Relaxed surfaces of MgSnB2O6 (R-3)

Miller indices refer to the conventional cell with roughly a = 4.8 Å, c = 15.2 Å. A slab's termination, or an adsorbate's site, needn't be the most stable one. Unless it was free, the lattice is the bulk crystal's, which may come from another functional.

A (10-14) slab with O added as an adsorbate (B12Mg6O37Sn6), relaxed in r2SCAN with the first 36 atoms held:
61
Lattice="4.7151 7.378 0 -4.7151 7.378 0 0 0 21.4811" pbc="T T F"
O 0.809 2.962 5.929
O 0.809 10.34 5.929
O -0.731 6.618 5.951
O 3.984 6.618 5.951
B -0.05 0.155 6.595
O -1.331 3.788 6.624
B -0.05 7.533 6.595
O -3.344 7.592 6.591
O 1.371 7.592 6.591
O -1.331 11.166 6.624
B 0.059 3.813 6.691
B 0.059 11.191 6.691
Mg -2.282 5.735 6.761
Mg 2.433 5.735 6.761
Sn -2.402 9.397 6.851
Sn 2.313 9.397 6.851
O -0.675 1.127 7.444
O -0.675 8.505 7.444
O 0.698 4.704 7.554
O 0.698 12.082 7.554
O -1.667 5.959 8.705
O 3.048 5.959 8.705
O -3.049 9.688 8.749
O 1.666 9.688 8.749
Mg 0 1.351 9.491
O -0.984 3.215 9.498
Sn 0 5.04 9.491
O -3.731 6.865 9.483
B -2.358 6.855 9.472
O 0.984 6.865 9.483
B 2.357 6.855 9.472
Mg 0 8.729 9.491
B -2.357 10.604 9.509
O -0.984 10.593 9.498
B 2.358 10.604 9.509
Sn 0 12.418 9.491
O 3.046 7.761 10.244
O 1.675 4.131 10.28
O -1.664 7.746 10.266
O 1.67 11.499 10.28
O 0.675 1.615 11.368
O -0.665 12.755 11.423
O -0.652 5.3 11.487
O 0.712 8.962 11.527
Sn 2.398 8.04 12.144
Mg -2.411 4.352 12.211
Mg 2.416 4.375 12.153
Sn -2.356 8.133 12.191
B -0.058 6.268 12.302
O -1.326 9.921 12.323
B -0.025 13.647 12.29
O -3.361 6.305 12.36
O 1.341 6.264 12.388
B 0.085 9.947 12.36
B 0.078 2.278 12.474
O -1.328 2.421 12.492
O 3.921 7.104 13.044
O -0.799 7.153 13.018
O 0.773 10.844 13.027
O 0.869 3.354 13.099
O 0.966 1.962 13.688

A (10-14) slab with O added as an adsorbate (B12Mg6O37Sn6), relaxed in r2SCAN with the first 36 atoms held:
61
Lattice="4.7151 7.378 0 -4.7151 7.378 0 0 0 21.4811" pbc="T T F"
O 0.809 2.962 5.929
O 0.809 10.34 5.929
O -0.731 6.618 5.951
O 3.984 6.618 5.951
B -0.05 0.155 6.595
O -1.331 3.788 6.624
B -0.05 7.533 6.595
O -3.344 7.592 6.591
O 1.371 7.592 6.591
O -1.331 11.166 6.624
B 0.059 3.813 6.691
B 0.059 11.191 6.691
Mg -2.282 5.735 6.761
Mg 2.433 5.735 6.761
Sn -2.402 9.397 6.851
Sn 2.313 9.397 6.851
O -0.675 1.127 7.444
O -0.675 8.505 7.444
O 0.698 4.704 7.554
O 0.698 12.082 7.554
O -1.667 5.959 8.705
O 3.048 5.959 8.705
O -3.049 9.688 8.749
O 1.666 9.688 8.749
Mg 0 1.351 9.491
O -0.984 3.215 9.498
Sn 0 5.04 9.491
O -3.731 6.865 9.483
B -2.358 6.855 9.472
O 0.984 6.865 9.483
B 2.357 6.855 9.472
Mg 0 8.729 9.491
B -2.357 10.604 9.509
O -0.984 10.593 9.498
B 2.358 10.604 9.509
Sn 0 12.418 9.491
O -1.684 7.801 10.223
O 1.669 4.106 10.289
O 3.044 7.761 10.255
O 1.653 11.48 10.287
O -0.75 5.387 11.323
O -0.687 12.761 11.421
O 0.624 8.907 11.601
O 0.756 1.63 11.673
Sn 2.3 7.919 12.14
Mg 2.387 4.368 12.163
Sn -2.194 7.969 12.168
Mg -2.386 4.359 12.275
B -0.053 13.655 12.29
O -1.432 2.395 12.385
B -0.077 2.488 12.351
O 1.351 6.136 12.414
O -3.387 6.296 12.355
B 0.042 9.922 12.434
B -0.104 5.893 12.539
O -1.39 9.851 12.468
O 0.57 3.599 12.945
O 3.9 7.119 13.046
O 0.725 10.861 13.031
O -0.815 6.974 13.163
O -0.309 4.66 13.493

A (10-14) slab with O added as an adsorbate (B12Mg6O37Sn6), relaxed in r2SCAN with the first 36 atoms held:
61
Lattice="4.7151 7.378 0 -4.7151 7.378 0 0 0 21.4811" pbc="T T F"
O 0.809 2.962 5.929
O 0.809 10.34 5.929
O -0.731 6.618 5.951
O 3.984 6.618 5.951
B -0.05 0.155 6.595
O -1.331 3.788 6.624
B -0.05 7.533 6.595
O -3.344 7.592 6.591
O 1.371 7.592 6.591
O -1.331 11.166 6.624
B 0.059 3.813 6.691
B 0.059 11.191 6.691
Mg -2.282 5.735 6.761
Mg 2.433 5.735 6.761
Sn -2.402 9.397 6.851
Sn 2.313 9.397 6.851
O -0.675 1.127 7.444
O -0.675 8.505 7.444
O 0.698 4.704 7.554
O 0.698 12.082 7.554
O -1.667 5.959 8.705
O 3.048 5.959 8.705
O -3.049 9.688 8.749
O 1.666 9.688 8.749
Mg 0 1.351 9.491
O -0.984 3.215 9.498
Sn 0 5.04 9.491
O -3.731 6.865 9.483
B -2.358 6.855 9.472
O 0.984 6.865 9.483
B 2.357 6.855 9.472
Mg 0 8.729 9.491
B -2.357 10.604 9.509
O -0.984 10.593 9.498
B 2.358 10.604 9.509
Sn 0 12.418 9.491
O 3.05 7.764 10.234
O 1.667 4.117 10.292
O -1.668 7.736 10.285
O 1.672 11.503 10.276
O 0.651 1.585 11.374
O -0.662 12.775 11.427
O -0.624 5.272 11.503
O 0.754 8.96 11.515
Sn 2.411 8.035 12.133
Mg -2.426 4.411 12.205
Mg 2.424 4.354 12.167
O -1.265 9.964 12.207
B 0.043 2.35 12.325
B -0.025 6.25 12.307
Sn -2.316 8.154 12.256
B 0.126 9.971 12.325
B -0.012 13.671 12.283
O -1.312 2.482 12.432
O 1.374 6.236 12.388
O -3.351 6.317 12.353
O -0.752 7.138 13.02
O 3.939 7.145 13.036
O 0.815 10.84 13.025
O 0.942 3.071 13.177
O -3.244 9.205 13.83

A (10-14) slab with O added as an adsorbate (B12Mg6O37Sn6), relaxed in r2SCAN with the first 36 atoms held:
61
Lattice="4.7151 7.378 0 -4.7151 7.378 0 0 0 21.4811" pbc="T T F"
O 0.809 2.962 5.929
O 0.809 10.34 5.929
O -0.731 6.618 5.951
O 3.984 6.618 5.951
B -0.05 0.155 6.595
O -1.331 3.788 6.624
B -0.05 7.533 6.595
O -3.344 7.592 6.591
O 1.371 7.592 6.591
O -1.331 11.166 6.624
B 0.059 3.813 6.691
B 0.059 11.191 6.691
Mg -2.282 5.735 6.761
Mg 2.433 5.735 6.761
Sn -2.402 9.397 6.851
Sn 2.313 9.397 6.851
O -0.675 1.127 7.444
O -0.675 8.505 7.444
O 0.698 4.704 7.554
O 0.698 12.082 7.554
O -1.667 5.959 8.705
O 3.048 5.959 8.705
O -3.049 9.688 8.749
O 1.666 9.688 8.749
Mg 0 1.351 9.491
O -0.984 3.215 9.498
Sn 0 5.04 9.491
O -3.731 6.865 9.483
B -2.358 6.855 9.472
O 0.984 6.865 9.483
B 2.357 6.855 9.472
Mg 0 8.729 9.491
B -2.357 10.604 9.509
O -0.984 10.593 9.498
B 2.358 10.604 9.509
Sn 0 12.418 9.491
O 3.048 7.757 10.246
O 1.682 4.145 10.268
O -1.658 7.745 10.251
O 1.671 11.501 10.279
O 0.719 1.612 11.363
O -0.608 5.346 11.477
O 0.633 8.987 11.466
O -0.703 12.794 11.483
Sn 2.322 8.104 12.09
Mg 2.174 4.24 12.248
Mg -2.331 4.266 12.214
Sn -2.364 8.103 12.16
B 0.113 13.58 12.236
O -3.26 6.193 12.275
B -0.043 6.303 12.313
O -1.369 2.386 12.427
O 1.377 6.327 12.425
O -1.368 9.9 12.385
B 0.038 9.954 12.352
B 0.102 2.231 12.583
O -0.791 7.176 13.027
O 4.14 7.212 13.016
O 0.772 10.831 12.995
O 0.758 3.268 13.14
O 0.308 0.907 13.574

A (10-14) slab with O added as an adsorbate (B12Mg6O37Sn6), relaxed in HSE06+D4 with the first 36 atoms held:
61
Lattice="4.7151 7.378 0 -4.7151 7.378 0 0 0 21.4811" pbc="T T F"
O 0.809 2.962 5.929
O 0.809 10.34 5.929
O -0.731 6.618 5.951
O 3.984 6.618 5.951
B -0.05 0.155 6.595
O -1.331 3.788 6.624
B -0.05 7.533 6.595
O -3.344 7.592 6.591
O 1.371 7.592 6.591
O -1.331 11.166 6.624
B 0.059 3.813 6.691
B 0.059 11.191 6.691
Mg -2.282 5.735 6.761
Mg 2.433 5.735 6.761
Sn -2.402 9.397 6.851
Sn 2.313 9.397 6.851
O -0.675 1.127 7.444
O -0.675 8.505 7.444
O 0.698 4.704 7.554
O 0.698 12.082 7.554
O -1.667 5.959 8.705
O 3.048 5.959 8.705
O -3.049 9.688 8.749
O 1.666 9.688 8.749
Mg 0 1.351 9.491
O -0.984 3.215 9.498
Sn 0 5.04 9.491
O -3.731 6.865 9.483
B -2.358 6.855 9.472
O 0.984 6.865 9.483
B 2.357 6.855 9.472
Mg 0 8.729 9.491
B -2.357 10.604 9.509
O -0.984 10.593 9.498
B 2.358 10.604 9.509
Sn 0 12.418 9.491
O 3.045 7.76 10.235
O 1.673 4.131 10.271
O -1.666 7.747 10.256
O 1.668 11.5 10.269
O 0.682 1.608 11.355
O -0.663 12.753 11.409
O -0.651 5.302 11.47
O 0.718 8.959 11.515
Mg 2.418 4.366 12.132
Sn 2.398 8.038 12.122
Mg -2.415 4.349 12.191
Sn -2.356 8.131 12.165
O -3.368 6.316 12.342
B -0.061 6.272 12.281
O -1.322 9.908 12.301
B 0.086 9.939 12.338
B -0.029 13.65 12.271
O 1.334 6.274 12.369
B 0.079 2.267 12.455
O -1.324 2.406 12.468
O 3.909 7.098 13.018
O -0.81 7.15 12.988
O 0.771 10.841 12.996
O 0.875 3.335 13.076
O 0.967 1.971 13.656

A (10-14) slab with O added as an adsorbate (B12Mg6O37Sn6), relaxed in HSE06+D4 with the first 36 atoms held:
61
Lattice="4.7151 7.378 0 -4.7151 7.378 0 0 0 21.4811" pbc="T T F"
O 0.809 2.962 5.929
O 0.809 10.34 5.929
O -0.731 6.618 5.951
O 3.984 6.618 5.951
B -0.05 0.155 6.595
O -1.331 3.788 6.624
B -0.05 7.533 6.595
O -3.344 7.592 6.591
O 1.371 7.592 6.591
O -1.331 11.166 6.624
B 0.059 3.813 6.691
B 0.059 11.191 6.691
Mg -2.282 5.735 6.761
Mg 2.433 5.735 6.761
Sn -2.402 9.397 6.851
Sn 2.313 9.397 6.851
O -0.675 1.127 7.444
O -0.675 8.505 7.444
O 0.698 4.704 7.554
O 0.698 12.082 7.554
O -1.667 5.959 8.705
O 3.048 5.959 8.705
O -3.049 9.688 8.749
O 1.666 9.688 8.749
Mg 0 1.351 9.491
O -0.984 3.215 9.498
Sn 0 5.04 9.491
O -3.731 6.865 9.483
B -2.358 6.855 9.472
O 0.984 6.865 9.483
B 2.357 6.855 9.472
Mg 0 8.729 9.491
B -2.357 10.604 9.509
O -0.984 10.593 9.498
B 2.358 10.604 9.509
Sn 0 12.418 9.491
O -1.686 7.8 10.216
O 3.043 7.76 10.247
O 1.668 4.107 10.278
O 1.65 11.481 10.276
O -0.756 5.388 11.305
O -0.688 12.762 11.406
O 0.63 8.904 11.589
O 0.759 1.631 11.668
Mg 2.385 4.37 12.14
Sn 2.296 7.915 12.118
Sn -2.198 7.966 12.148
B -0.08 2.488 12.333
Mg -2.397 4.355 12.25
O -3.397 6.306 12.336
B -0.059 13.66 12.271
O -1.431 2.385 12.365
O 1.343 6.14 12.387
O -1.39 9.839 12.442
B 0.037 9.916 12.41
B -0.11 5.889 12.517
O 0.555 3.61 12.915
O 3.884 7.114 13.021
O 0.718 10.857 12.999
O -0.828 6.966 13.132
O -0.299 4.647 13.455
